Relaxed structures from a DFT study of RuF3 adsorbed on Al-terminated RuAl(100) precovered with 5.6 CH3 per nm²

They can include metastable forms and reference structures, such as a clean host or a free molecule. Learned potentials proposed many of the starting structures, and made any amorphous part.

A slab (Al48C6F3H18Ru37), relaxed in rev-vdW-DF2 with the first 48 atoms held:
112
Lattice="10.7907 0 0 -4.1503 9.9606 0 0 0 25" pbc="T T F"
Al 0 0 6
Al 4.15 0.83 6
Al 8.3 1.66 6
Al 1.66 2.49 6
Al 5.81 3.32 6
Al -0.83 4.15 6
Al 3.32 4.98 6
Al 7.471 5.81 6
Al 0.83 6.64 6
Al 4.98 7.471 6
Al -1.66 8.3 6
Al 2.49 9.131 6
Ru 2.075 0.415 7.496
Ru 6.225 1.245 7.496
Ru -0.415 2.075 7.496
Ru 3.735 2.905 7.496
Ru 7.886 3.735 7.496
Ru 1.245 4.565 7.496
Ru 5.395 5.395 7.496
Ru -1.245 6.225 7.496
Ru 2.905 7.056 7.496
Ru 7.055 7.886 7.496
Ru 0.415 8.716 7.496
Ru 4.565 9.546 7.496
Al 0 0 8.993
Al 4.15 0.83 8.993
Al 8.3 1.66 8.993
Al 1.66 2.49 8.993
Al 5.81 3.32 8.993
Al -0.83 4.15 8.993
Al 3.32 4.98 8.993
Al 7.471 5.81 8.993
Al 0.83 6.64 8.993
Al 4.98 7.471 8.993
Al -1.66 8.3 8.993
Al 2.49 9.131 8.993
Ru 2.075 0.415 10.489
Ru 6.225 1.245 10.489
Ru -0.415 2.075 10.489
Ru 3.735 2.905 10.489
Ru 7.886 3.735 10.489
Ru 1.245 4.565 10.489
Ru 5.395 5.395 10.489
Ru -1.245 6.225 10.489
Ru 2.905 7.056 10.489
Ru 7.055 7.886 10.489
Ru 0.415 8.716 10.489
Ru 4.565 9.546 10.489
Al 4.161 0.828 11.991
Al 8.296 1.657 11.975
Al 1.641 2.478 11.98
Al 5.794 3.313 11.965
Al -0.827 4.175 11.968
Al 3.329 4.999 11.983
Al 7.494 5.806 11.991
Al 0.842 6.652 12.011
Al 4.97 7.485 11.99
Al -1.666 8.309 11.995
Al 2.476 9.099 11.995
Al -4.137 9.943 11.977
Ru 2.122 0.435 13.529
Ru 6.241 1.224 13.497
Ru -0.436 2.07 13.479
Ru 3.671 2.888 13.498
Ru 7.884 3.719 13.477
Ru 1.274 4.555 13.497
Ru 5.417 5.417 13.495
Ru 2.924 7.048 13.549
Ru 7.081 7.835 13.528
Ru 0.372 8.727 13.547
Ru 4.541 9.572 13.513
Ru -1.242 6.283 13.562
Al 5.785 3.307 14.708
Al -0.828 4.167 14.72
Al -4.134 9.944 14.722
Al 3.361 4.931 14.907
Al 5.028 7.503 14.902
Al 2.447 9.143 14.905
Al 0.851 6.631 14.973
Al 4.185 0.892 15.079
Al 8.3 1.678 15.073
Al 1.584 2.467 15.068
Al 7.482 5.74 15.073
Al -1.698 8.351 15.109
Ru 2.704 6.924 16.549
F 4.826 7.527 16.643
F 3.326 4.917 16.689
F 2.409 8.993 16.676
C 4.376 1.259 17.039
C 1.253 2.493 17.04
C 7.356 5.416 17.044
H -0.2 6.525 16.951
C 8.328 1.705 17.065
C -1.815 8.478 17.102
H 4.667 2.313 17.212
H 6.773 4.498 17.241
H 0.325 3.046 17.273
C 0.84 6.302 17.271
H 1.11 1.478 17.448
H -2.559 9.243 17.386
H 5.149 0.624 17.494
H 8.853 0.822 17.467
H 7.31 1.687 17.486
H 8.83 2.6 17.468
H 0.893 5.225 17.496
H 8.338 5.269 17.527
H 3.441 1.105 17.593
H 2.07 2.967 17.603
H 6.841 6.238 17.565
H -2.129 7.542 17.582
H -0.859 8.787 17.553
H 0.938 6.887 18.211

A slab (Al48C6F3H18Ru37), relaxed in rev-vdW-DF2 with the first 48 atoms held:
112
Lattice="10.7907 0 0 -4.1503 9.9606 0 0 0 25" pbc="T T F"
Al 0 0 6
Al 4.15 0.83 6
Al 8.3 1.66 6
Al 1.66 2.49 6
Al 5.81 3.32 6
Al -0.83 4.15 6
Al 3.32 4.98 6
Al 7.471 5.81 6
Al 0.83 6.64 6
Al 4.98 7.471 6
Al -1.66 8.3 6
Al 2.49 9.131 6
Ru 2.075 0.415 7.496
Ru 6.225 1.245 7.496
Ru -0.415 2.075 7.496
Ru 3.735 2.905 7.496
Ru 7.886 3.735 7.496
Ru 1.245 4.565 7.496
Ru 5.395 5.395 7.496
Ru -1.245 6.225 7.496
Ru 2.905 7.056 7.496
Ru 7.055 7.886 7.496
Ru 0.415 8.716 7.496
Ru 4.565 9.546 7.496
Al 0 0 8.993
Al 4.15 0.83 8.993
Al 8.3 1.66 8.993
Al 1.66 2.49 8.993
Al 5.81 3.32 8.993
Al -0.83 4.15 8.993
Al 3.32 4.98 8.993
Al 7.471 5.81 8.993
Al 0.83 6.64 8.993
Al 4.98 7.471 8.993
Al -1.66 8.3 8.993
Al 2.49 9.131 8.993
Ru 2.075 0.415 10.489
Ru 6.225 1.245 10.489
Ru -0.415 2.075 10.489
Ru 3.735 2.905 10.489
Ru 7.886 3.735 10.489
Ru 1.245 4.565 10.489
Ru 5.395 5.395 10.489
Ru -1.245 6.225 10.489
Ru 2.905 7.056 10.489
Ru 7.055 7.886 10.489
Ru 0.415 8.716 10.489
Ru 4.565 9.546 10.489
Al 4.151 0.817 11.967
Al 8.315 1.673 11.985
Al 1.679 2.493 11.986
Al 5.823 3.335 11.995
Al -0.853 4.17 11.991
Al 3.319 4.992 11.978
Al 7.492 5.792 11.993
Al 0.842 6.621 11.992
Al 4.973 7.472 11.991
Al -1.67 8.302 11.988
Al 2.465 9.126 11.983
Al 6.622 9.951 11.97
Ru 2.066 0.416 13.485
Ru 6.246 1.244 13.479
Ru -0.385 2.097 13.497
Ru 3.749 2.906 13.522
Ru 7.894 3.73 13.541
Ru 1.233 4.542 13.503
Ru 5.409 5.424 13.511
Ru 2.896 7.111 13.535
Ru 7.051 7.862 13.503
Ru 0.394 8.642 13.521
Ru 4.505 9.519 13.513
Ru -1.217 6.28 13.552
Al 4.16 0.792 14.718
Al 3.313 5.01 14.738
Al 6.613 9.95 14.72
Al 8.332 1.614 14.883
Al 5.812 3.307 14.944
Al -0.81 4.18 14.893
Al 7.485 5.834 14.911
Al 1.69 2.478 15.066
Al 0.872 6.585 15.103
Al 4.972 7.498 15.087
Al -1.696 8.342 15.091
Al 2.41 9.157 15.082
Ru 7.608 3.64 16.542
F -1.039 4.032 16.625
F 8.317 1.659 16.659
F 7.33 5.704 16.68
C 2.063 9.431 17.035
C 1.763 2.419 17.058
C 1.039 6.351 17.08
C 5.026 7.664 17.076
C -1.876 8.496 17.074
H 4.996 2.523 17.154
H 0.975 9.464 17.218
C 5.682 3.378 17.31
H 6.642 0.421 17.381
H 2.456 1.641 17.422
H 5.079 4.301 17.386
H 0.628 5.382 17.395
H 2.098 6.385 17.386
H 4.742 8.679 17.396
H -2.84 8.957 17.351
H 0.77 2.2 17.486
H 2.089 3.38 17.491
H 6.032 7.455 17.464
H -1.088 9.115 17.532
H 4.334 6.965 17.576
H 0.517 7.134 17.649
H -1.843 7.507 17.559
H 2.46 8.632 17.676
H 6.135 3.195 18.313

A slab (Al48C6F3H18Ru37), relaxed in rev-vdW-DF2 with the first 48 atoms held:
112
Lattice="10.7907 0 0 -4.1503 9.9606 0 0 0 25" pbc="T T F"
Al 0 0 6
Al 4.15 0.83 6
Al 8.3 1.66 6
Al 1.66 2.49 6
Al 5.81 3.32 6
Al -0.83 4.15 6
Al 3.32 4.98 6
Al 7.471 5.81 6
Al 0.83 6.64 6
Al 4.98 7.471 6
Al -1.66 8.3 6
Al 2.49 9.131 6
Ru 2.075 0.415 7.496
Ru 6.225 1.245 7.496
Ru -0.415 2.075 7.496
Ru 3.735 2.905 7.496
Ru 7.886 3.735 7.496
Ru 1.245 4.565 7.496
Ru 5.395 5.395 7.496
Ru -1.245 6.225 7.496
Ru 2.905 7.056 7.496
Ru 7.055 7.886 7.496
Ru 0.415 8.716 7.496
Ru 4.565 9.546 7.496
Al 0 0 8.993
Al 4.15 0.83 8.993
Al 8.3 1.66 8.993
Al 1.66 2.49 8.993
Al 5.81 3.32 8.993
Al -0.83 4.15 8.993
Al 3.32 4.98 8.993
Al 7.471 5.81 8.993
Al 0.83 6.64 8.993
Al 4.98 7.471 8.993
Al -1.66 8.3 8.993
Al 2.49 9.131 8.993
Ru 2.075 0.415 10.489
Ru 6.225 1.245 10.489
Ru -0.415 2.075 10.489
Ru 3.735 2.905 10.489
Ru 7.886 3.735 10.489
Ru 1.245 4.565 10.489
Ru 5.395 5.395 10.489
Ru -1.245 6.225 10.489
Ru 2.905 7.056 10.489
Ru 7.055 7.886 10.489
Ru 0.415 8.716 10.489
Ru 4.565 9.546 10.489
Al 4.166 0.836 11.965
Al 8.316 1.677 11.98
Al 1.66 2.494 11.977
Al 5.802 3.319 11.99
Al -0.849 4.173 11.983
Al 3.331 5.012 11.993
Al 7.487 5.795 12.005
Al 0.842 6.625 11.996
Al 4.971 7.459 12.003
Al -1.674 8.3 11.98
Al 2.478 9.111 11.983
Al 6.634 9.943 11.964
Ru 2.076 0.426 13.474
Ru 6.285 1.261 13.5
Ru -0.402 2.081 13.48
Ru 3.715 2.929 13.495
Ru 7.834 3.712 13.547
Ru 1.264 4.546 13.509
Ru 5.432 5.372 13.544
Ru 7.075 7.841 13.523
Ru 0.387 8.683 13.492
Ru 4.527 9.562 13.498
Ru -1.251 6.287 13.56
Ru 2.911 7.069 13.55
Al 4.171 0.843 14.704
Al -0.851 4.164 14.729
Al 6.63 9.942 14.712
Al 3.345 4.967 14.908
Al 5.02 7.484 14.902
Al 2.425 9.174 14.905
Al 0.831 6.614 14.967
Al 8.371 1.668 15.08
Al 1.65 2.466 15.065
Al 5.767 3.257 15.085
Al 7.491 5.775 15.106
Al -1.683 8.374 15.079
Ru 2.632 7.027 16.548
F 4.769 7.602 16.634
F 3.258 5.039 16.685
F 2.249 9.101 16.677
H -0.25 6.437 16.909
C 5.551 2.889 17.041
C -1.687 8.748 17.049
C 8.661 1.536 17.052
C 1.565 2.396 17.056
C 7.445 5.786 17.099
H 5.185 1.857 17.209
H 9.56 0.934 17.273
C 0.793 6.349 17.28
H -0.938 9.523 17.298
H 1.25 1.407 17.424
H -2.668 9.148 17.362
H 8.818 2.523 17.521
H 2.537 2.624 17.52
H 0.838 3.125 17.452
H 4.827 3.572 17.506
H 6.58 5.215 17.467
H 7.341 6.808 17.491
H 7.818 1.05 17.564
H 6.498 2.97 17.593
H 0.943 5.297 17.571
H 8.348 5.342 17.554
H -1.487 7.886 17.698
H 0.799 7 18.178

A slab (Al48C6H18Ru36), relaxed in rev-vdW-DF2 with the first 48 atoms held:
108
Lattice="10.7907 0 0 -4.1503 9.9606 0 0 0 25" pbc="T T F"
Al 0 0 6
Al 4.15 0.83 6
Al 8.3 1.66 6
Al 1.66 2.49 6
Al 5.81 3.32 6
Al -0.83 4.15 6
Al 3.32 4.98 6
Al 7.471 5.81 6
Al 0.83 6.64 6
Al 4.98 7.471 6
Al -1.66 8.3 6
Al 2.49 9.131 6
Ru 2.075 0.415 7.496
Ru 6.225 1.245 7.496
Ru -0.415 2.075 7.496
Ru 3.735 2.905 7.496
Ru 7.886 3.735 7.496
Ru 1.245 4.565 7.496
Ru 5.395 5.395 7.496
Ru -1.245 6.225 7.496
Ru 2.905 7.056 7.496
Ru 7.055 7.886 7.496
Ru 0.415 8.716 7.496
Ru 4.565 9.546 7.496
Al 0 0 8.993
Al 4.15 0.83 8.993
Al 8.3 1.66 8.993
Al 1.66 2.49 8.993
Al 5.81 3.32 8.993
Al -0.83 4.15 8.993
Al 3.32 4.98 8.993
Al 7.471 5.81 8.993
Al 0.83 6.64 8.993
Al 4.98 7.471 8.993
Al -1.66 8.3 8.993
Al 2.49 9.131 8.993
Ru 2.075 0.415 10.489
Ru 6.225 1.245 10.489
Ru -0.415 2.075 10.489
Ru 3.735 2.905 10.489
Ru 7.886 3.735 10.489
Ru 1.245 4.565 10.489
Ru 5.395 5.395 10.489
Ru -1.245 6.225 10.489
Ru 2.905 7.056 10.489
Ru 7.055 7.886 10.489
Ru 0.415 8.716 10.489
Ru 4.565 9.546 10.489
Al 4.163 0.813 11.996
Al 8.308 1.663 11.981
Al 1.648 2.484 11.992
Al 5.793 3.32 11.964
Al -0.832 4.171 11.977
Al 3.328 4.968 11.968
Al 7.492 5.803 11.992
Al 0.817 6.644 12.003
Al 4.979 7.484 11.968
Al -1.668 8.319 12.001
Al 2.472 9.12 11.974
Al -4.127 9.953 11.983
Ru 6.243 1.248 13.488
Ru -0.421 2.076 13.508
Ru 3.689 2.849 13.533
Ru 7.879 3.72 13.5
Ru 1.254 4.567 13.507
Ru 5.422 5.415 13.494
Ru 2.883 7.041 13.507
Ru 7.082 7.842 13.529
Ru 4.56 9.578 13.51
Ru 2.135 0.448 13.564
Ru -1.253 6.287 13.564
Ru 0.361 8.697 13.566
Al 5.785 3.316 14.731
Al -0.836 4.177 14.735
Al 2.464 9.127 14.745
Al -4.118 9.949 14.738
Al 3.348 4.955 14.752
Al 4.972 7.492 14.758
Al 4.23 0.831 15.104
Al 8.305 1.676 15.076
Al 1.606 2.505 15.099
Al 7.485 5.755 15.081
Al 0.829 6.621 15.095
Al -1.701 8.344 15.125
C 4.583 1.036 17.068
C 8.372 1.608 17.072
C 1.427 2.631 17.087
C 7.285 5.499 17.059
C 0.991 6.543 17.088
C -1.935 8.438 17.109
H 5.278 1.878 17.248
H 6.637 4.629 17.272
H 9.378 1.326 17.426
H 0.515 3.183 17.373
H 1.953 6.095 17.393
H -2.988 8.663 17.36
H 5.066 0.142 17.501
H 7.664 0.869 17.484
H 8.131 2.578 17.541
H 0.936 7.544 17.548
H 1.363 1.639 17.567
H 2.277 3.159 17.55
H 8.244 5.312 17.572
H 0.197 5.936 17.555
H 6.823 6.371 17.552
H -1.684 7.494 17.612
H -1.319 9.226 17.564
H 3.679 1.238 17.661
